Relaxed surfaces of Pb3Pd3Bi4 (I-43d)

Miller indices refer to the conventional cell with roughly a = 9.9 Å. A slab's termination, or an adsorbate's site, needn't be the most stable one. Unless it was free, the lattice is the bulk crystal's, which may come from another functional.

A (110) slab (16 Bi, 12 Pb and 12 Pd atoms), relaxed in r2SCAN+rVV10 with the first 18 atoms held:
40
Lattice="8.7139 0 0 -2.9046 8.2155 0 0 0 28.6897" pbc="T T F"
Pd -0.726 3.594 11.677
Pb 2.178 4.621 11.677
Bi 0.98 1.386 11.944
Pd 3.631 2.054 12.566
Pb -2.178 6.162 12.566
Bi 0.98 7.548 13.188
Pb 6.535 1.54 13.456
Pd 3.631 6.675 13.456
Bi -0.036 4.108 14.345
Bi 4.321 4.108 14.345
Pb 2.178 1.54 15.234
Pd -0.726 6.675 15.234
Bi 5.337 7.548 15.501
Pd -0.726 2.054 16.124
Pb 2.178 6.162 16.124
Bi 5.337 1.386 16.746
Pd 3.631 3.594 17.013
Pb 6.535 4.621 17.013
Bi 1.293 4.192 7.411
Bi 1.964 1.161 7.689
Pb 4.801 5.511 8.396
Pb 7.845 2.065 9.063
Pd 3.168 3.202 9.177
Pd 2.169 6.067 9.291
Bi -0.59 5.498 9.558
Pd -2.1 7.91 9.741
Pb 3.885 0.461 10.049
Bi 5.356 3.441 10.828
Bi 4.038 7.532 10.753
Bi 0.999 3.441 17.862
Bi -0.319 7.532 17.936
Pb 8.242 0.461 18.641
Pd 2.257 7.91 18.949
Bi 3.767 5.498 19.132
Pd 6.526 6.067 19.399
Pd 7.525 3.202 19.512
Pb 3.488 2.065 19.627
Pb 0.444 5.511 20.294
Bi 6.321 1.161 21.001
Bi 5.65 4.192 21.279

A (110) slab (16 Bi, 12 Pb and 12 Pd atoms), relaxed in r2SCAN+rVV10 with the first 14 atoms held:
40
Lattice="8.7139 0 0 -2.9046 8.2155 0 0 0 28.0674" pbc="T T F"
Pd 0.726 2.567 11.677
Pb 0.726 5.648 11.677
Bi 1.416 0 12.566
Bi 5.773 0 12.566
Pd 5.083 2.567 13.456
Pb 5.083 5.648 13.456
Bi 2.433 3.44 13.723
Pb -0.726 2.054 14.345
Pd 2.178 6.162 14.345
Bi -0.472 5.494 14.967
Pb 3.631 0.513 15.234
Pd -2.178 7.702 15.234
Bi 5.337 3.389 16.124
Bi 3.885 7.497 16.124
Bi 4.15 0.805 7.506
Pb 2.599 5.751 7.46
Pb 6.006 4.426 8.14
Pd 3.43 3.225 8.603
Bi -0.271 6.51 8.624
Bi 0.701 3.183 8.875
Pd 5.914 1.938 9.256
Pd 2.127 7.533 9.814
Pb 8.056 0.306 9.878
Bi 3.82 5.373 10.369
Pd 6.5 6.149 10.713
Pb 3.572 1.717 10.944
Bi 6.822 3.419 11.389
Pb 2.053 4.517 16.919
Pd -0.683 3.674 17.202
Bi 0.957 1.325 17.623
Pb 6.334 6.03 17.569
Pd 3.59 2.511 18.302
Bi 1.381 7.926 18.41
Pd 3.65 6.208 18.546
Pb 6.356 2.512 19.248
Pd -1.094 7.464 19.543
Bi -0.181 4.855 19.797
Bi 4.984 8.079 20.036
Bi 2.826 4.373 20.355
Pb 3.004 1.332 20.865

A (310) slab (32 Bi, 24 Pb and 24 Pd atoms), relaxed in r2SCAN+rVV10 with the first 36 atoms held:
80
Lattice="10.0619 0 0 -5.031 15.9093 0 0 0 28.2218" pbc="T T F"
Bi 5.849 5.329 11.446
Bi 1.698 2.665 11.486
Bi -0.818 10.619 11.486
Pd 1.258 8.75 11.724
Pb 6.289 8.75 11.724
Bi -0.818 6.881 11.963
Bi 5.849 12.171 12.003
Bi 1.698 14.836 11.963
Pb 5.031 1.989 12.122
Pb 2.515 5.966 12.122
Pd 2.515 0.398 12.918
Pd 0 4.375 12.918
Bi 8.364 2.148 13.037
Pb -1.258 13.523 13.315
Pd 3.773 13.523 13.315
Bi 3.333 8.989 13.594
Pd 5.031 6.761 13.713
Pd -2.515 10.739 13.713
Pb 7.546 5.171 14.509
Pb 0 9.148 14.509
Bi -4.213 14.875 14.628
Bi 4.213 4.256 14.668
Bi 1.698 12.21 14.668
Pb 1.258 2.386 14.906
Pd 6.289 2.386 14.906
Bi 4.213 0.517 15.145
Bi 6.729 8.472 15.145
Bi 0.818 5.807 15.185
Pb 5.031 11.534 15.304
Pb 2.515 15.512 15.304
Pd 2.515 9.943 16.1
Pd 0 13.921 16.1
Bi -1.698 11.693 16.219
Pd -1.258 7.159 16.497
Pb 3.773 7.159 16.497
Bi 8.364 2.625 16.776
Bi -0.526 5.483 7.677
Pb 2.742 1.556 8.119
Pb 5.778 5.31 8.11
Bi 9.463 1.29 8.322
Bi 4.409 13.071 8.37
Bi 2.639 5.78 8.473
Bi 5.792 2.244 8.607
Bi -2.741 9.307 8.741
Pb 1.691 14.691 8.844
Pb -2.41 12.575 8.924
Pd -3.868 15.072 8.855
Pd 1.02 3.557 8.974
Pb 0.226 8.238 9.048
Pd 7.708 6.599 9.654
Pd 5.18 10.798 9.727
Bi 3.441 8.578 9.954
Pd 3.852 3.826 10.103
Pb 8.599 3.899 10.353
Bi -1.612 15.398 10.448
Pd 7.571 1.168 10.462
Pd -0.03 13.097 10.559
Pb 2.566 11.679 11.115
Pb 4.938 15.488 11.316
Pd -0.054 0.366 16.902
Pd 2.5 4.599 17.056
Pb 5.076 3.4 17.57
Pb -2.665 14.514 17.673
Pd 6.089 12.041 17.813
Pd 4.358 0.554 17.894
Pb 1.265 11.859 17.889
Bi 0.755 8.535 17.96
Pd 7.315 0.418 18.076
Bi 1.969 2.019 18.077
Bi 6.923 5.923 18.239
Pb -2.705 9.298 18.269
Bi 3.99 14.013 18.26
Pb -0.043 5.108 18.401
Bi 4.057 10.287 18.493
Pd 5.042 7.767 18.865
Pd 7.828 3.343 19.279
Bi 2.67 6.417 19.385
Bi 0.624 14.624 19.465
Pb 9.458 1.018 19.819
Bi 5.816 1.64 20.163

A (211) slab (24 Bi, 18 Pb and 18 Pd atoms), relaxed in r2SCAN+rVV10 with the first 24 atoms held:
60
Lattice="8.7139 0 0 0 14.2297 0 0 0 26.2698" pbc="T T F"
Bi 4.321 10.672 10.824
Bi 8.678 10.672 10.824
Pb 6.535 8.004 11.338
Pb 2.178 13.34 11.338
Bi 8.242 1.156 12.211
Bi 3.885 5.958 12.211
Pb 5.083 2.668 12.365
Pb 0.726 4.447 12.365
Pd 2.178 1.779 12.878
Pd 6.535 5.336 12.878
Pb 2.178 8.894 12.878
Pb 6.535 12.451 12.878
Pd 7.988 9.783 13.392
Pd 3.631 11.562 13.392
Bi 3.885 0 14.213
Bi 8.242 7.115 14.213
Bi 5.337 9.516 14.264
Bi 0.98 11.829 14.264
Pd 6.535 0.889 14.419
Pd 2.178 6.226 14.419
Bi 2.869 3.557 14.932
Bi 7.226 3.557 14.932
Pb 0.726 0.889 15.446
Pb 5.083 6.226 15.446
Pb 3.472 0.827 7.629
Pb 7.829 6.288 7.629
Bi 5.3 8.24 8.002
Bi 0.943 13.105 8.002
Pb 2.222 9.854 8.334
Pb 6.578 11.491 8.334
Pb 7.983 1.829 8.913
Pb 3.626 5.286 8.913
Pd 7.85 8.884 8.901
Pd 3.493 12.46 8.901
Pd 5.1 2.581 9.434
Pd 0.743 4.534 9.434
Bi 2.373 2.426 10.113
Bi 6.73 4.689 10.113
Bi 1.045 7.22 10.082
Bi 5.402 14.125 10.082
Pd 3.723 7.997 10.278
Pd 8.08 13.348 10.278
Pb 7.246 10.61 16.517
Pb 2.889 10.734 16.517
Pd 7.609 7.815 16.896
Pd 4.86 8.679 16.897
Pd 0.503 12.666 16.897
Pd 3.252 13.53 16.896
Bi 2.376 7.332 16.975
Bi 6.733 14.013 16.975
Pb 3.988 1.927 17.411
Pd 1.223 2.873 17.4
Pd 5.58 4.242 17.4
Pb 8.345 5.188 17.411
Bi 0.633 9.346 18.461
Bi 4.99 11.999 18.461
Bi 1.337 0.317 18.729
Bi 7.439 2.344 18.682
Bi 3.082 4.771 18.682
Bi 5.694 6.798 18.729

A (411) slab (40 Bi, 30 Pb and 30 Pd atoms), relaxed in r2SCAN+rVV10 with the first 40 atoms held:
100
Lattice="14.2297 0 0 -7.1149 15.0929 0 0 0 27.5929" pbc="T T F"
Bi 7.115 4.172 11.647
Pd 11.562 0 11.973
Pb 6.226 7.546 11.973
Bi 11.829 2.788 12.092
Bi 3.557 5.345 12.062
Bi 8.271 10.334 12.092
Pd -1.779 12.158 12.27
Pb 5.336 12.158 12.27
Pd 6.226 1.677 12.566
Pb -2.668 9.223 12.566
Bi 7.115 15.072 12.833
Bi 3.557 1.153 13.248
Pb 0.889 3.354 13.159
Pd 2.668 10.9 13.159
Bi -1.156 6.142 13.277
Bi 2.401 13.688 13.277
Pb 1.779 7.966 13.456
Pd 8.894 7.966 13.456
Pb 9.783 5.031 13.752
Pd 8.004 12.577 13.752
Bi 0 10.88 14.019
Pd 4.447 6.708 14.345
Pb -0.889 14.254 14.345
Bi -3.557 12.053 14.434
Bi 8.271 1.95 14.463
Bi 4.714 9.496 14.463
Pd -1.779 3.773 14.641
Pb 5.336 3.773 14.641
Pb 11.562 0.838 14.938
Pd -0.889 8.385 14.938
Bi 7.115 6.687 15.205
Pd 2.668 2.515 15.531
Pb 8.004 10.062 15.531
Bi 2.401 5.304 15.649
Bi -3.557 7.861 15.62
Bi 5.958 12.85 15.649
Pb -5.336 14.674 15.827
Pd 1.779 14.674 15.827
Pd 8.004 4.192 16.124
Pb 2.668 11.739 16.124
Pb -2.015 13.477 7.273
Bi 5.525 3.322 7.588
Bi 0.309 11.219 7.647
Bi 8.07 1.335 7.944
Pb 4.207 11.106 8.371
Bi 2.695 0.255 8.53
Pb 8.214 4.612 8.539
Pd 5.476 0.758 8.658
Pb 9.168 9.788 8.727
Bi 6.691 7.572 8.797
Pd -4.279 12.552 8.782
Pd 0.527 13.817 8.758
Pd 1.945 9.472 8.936
Bi 7.216 12.429 9.01
Pb 2.842 6.632 9.208
Bi -2.082 11.115 9.63
Bi 3.281 13.852 9.551
Pb 13.391 0.293 9.744
Pd 5.358 5.233 9.74
Pb -2.068 5.577 9.857
Pd -2.739 8.423 9.869
Bi 0.237 3.38 9.998
Bi -0.017 8.096 10.247
Pd 6.276 10.072 10.193
Pb 4.266 2.591 10.481
Bi 9.303 7.064 10.778
Pb 1.171 11.689 10.765
Pd 9.801 4.284 10.88
Bi -1.025 14.489 10.945
Pd 1.778 1.215 11.009
Pb 8.888 1.468 11.04
Bi 3.72 9.314 10.993
Pd 0.894 5.77 11.396
Pb -4.457 13.474 11.432
Bi -0.067 2.662 16.545
Pd -2.584 13.571 16.545
Pb -0.538 6.034 16.716
Bi 10.675 4.752 16.793
Pd 13.319 0.105 16.992
Bi 1.207 8.699 16.973
Pb -1.535 10.679 16.977
Bi 4.455 1.187 17.272
Pd 5.692 10.643 17.338
Pb 4.628 8.095 17.44
Pd -4.206 10.035 17.444
Pd 5.44 3.735 17.522
Pd 7.424 8.151 17.561
Pb 7.714 1.848 17.663
Bi -0.031 13.705 17.722
Bi 3.581 14.733 17.992
Pd 2.525 6.468 18.053
Pd 0.969 11.169 18.184
Pb 2.482 3.469 18.421
Bi 7.45 5.556 18.465
Bi -4.269 12.598 18.507
Pb 10.031 7.595 18.761
Pb 6.764 13.187 18.797
Bi 3.661 11.784 19.064
Bi 7.846 10.236 19.233
Bi 4.569 5.485 19.561

A (321) slab (32 Bi, 24 Pb and 24 Pd atoms), relaxed in r2SCAN+rVV10 with the first 35 atoms held:
80
Lattice="8.7139 0 0 -2.9046 21.7363 0 0 0 24.8472" pbc="T T F"
Bi 5.337 6.696 10.491
Pd 5.083 0.97 10.591
Pb 3.631 3.687 10.591
Pd 0.726 2.717 10.928
Pb 2.178 8.151 10.928
Pb 3.631 13.585 10.928
Bi 1.416 16.302 10.928
Bi 5.773 16.302 10.928
Pd 5.083 19.019 10.928
Bi 2.433 19.931 10.894
Pd -0.726 7.181 11.264
Pb 6.535 9.898 11.264
Bi 2.433 0.543 11.398
Bi 0.98 11.411 11.398
Bi 6.789 2.814 11.835
Pd 3.631 10.674 11.936
Pb -0.726 18.825 11.936
Bi 0.98 5.182 12.239
Pd 3.631 6.016 12.608
Pb -0.726 14.167 12.608
Bi 5.337 20.669 13.18
Pd 5.083 14.944 13.281
Pb 3.631 17.661 13.281
Pb 5.083 0.388 13.617
Pb 6.535 5.822 13.617
Bi -0.036 8.539 13.617
Bi 4.321 8.539 13.617
Pd -0.726 11.256 13.617
Bi 5.337 12.168 13.583
Pd 0.726 16.69 13.617
Pb 0.726 2.135 13.953
Pd -0.726 21.154 13.953
Bi 3.885 3.648 14.087
Bi 2.433 14.517 14.087
Bi -1.924 16.788 14.524
Pb 4.939 8.006 7.595
Bi 2.245 6.043 7.869
Bi 3.29 13.824 7.86
Bi 4.625 2.315 7.97
Pb -0.209 15.769 8.029
Pb 0.655 11.283 8.119
Pb 1.092 20.948 8.193
Pd 2.255 8.788 8.252
Bi 1.566 1.728 8.366
Pd 4.749 5.062 8.406
Pd 5.517 15.424 8.383
Bi -2.251 18.328 8.362
Pd 6.656 10.484 8.544
Bi -0.485 8.175 8.616
Pb 3.38 17.487 8.762
Bi 3.96 10.874 9
Pb -0.534 4.838 9.295
Pd -1.419 20.729 9.34
Bi 6.882 13.191 9.36
Pd 0.399 18.414 9.358
Pd 0.975 13.758 9.75
Pb 7.768 0.229 9.988
Pd 6.549 2.869 14.697
Pb 2.008 10.857 14.748
Bi 0.9 19.135 14.981
Pd 3.581 20.102 15.209
Pb 2.386 6.296 15.423
Pd -0.474 6.961 15.829
Bi -0.515 13.013 15.881
Pd 4.603 17.617 15.984
Pd 2.154 3.456 16.146
Pb 7.161 9.881 16.12
Pb -2.344 19.809 16.143
Pd 3.81 8.87 16.257
Pb 4.795 14.851 16.328
Bi 2.9 0.775 16.391
Pd 2.196 13.243 16.411
Bi -0.462 4.241 16.468
Pb 1.043 16.022 16.489
Bi 6.044 0.767 16.635
Bi 4.456 11.637 16.667
Bi 5.685 6.93 16.821
Pb 4.888 3.821 17.083
Bi 1.237 8.717 17.213
Bi 2.653 18.734 17.469
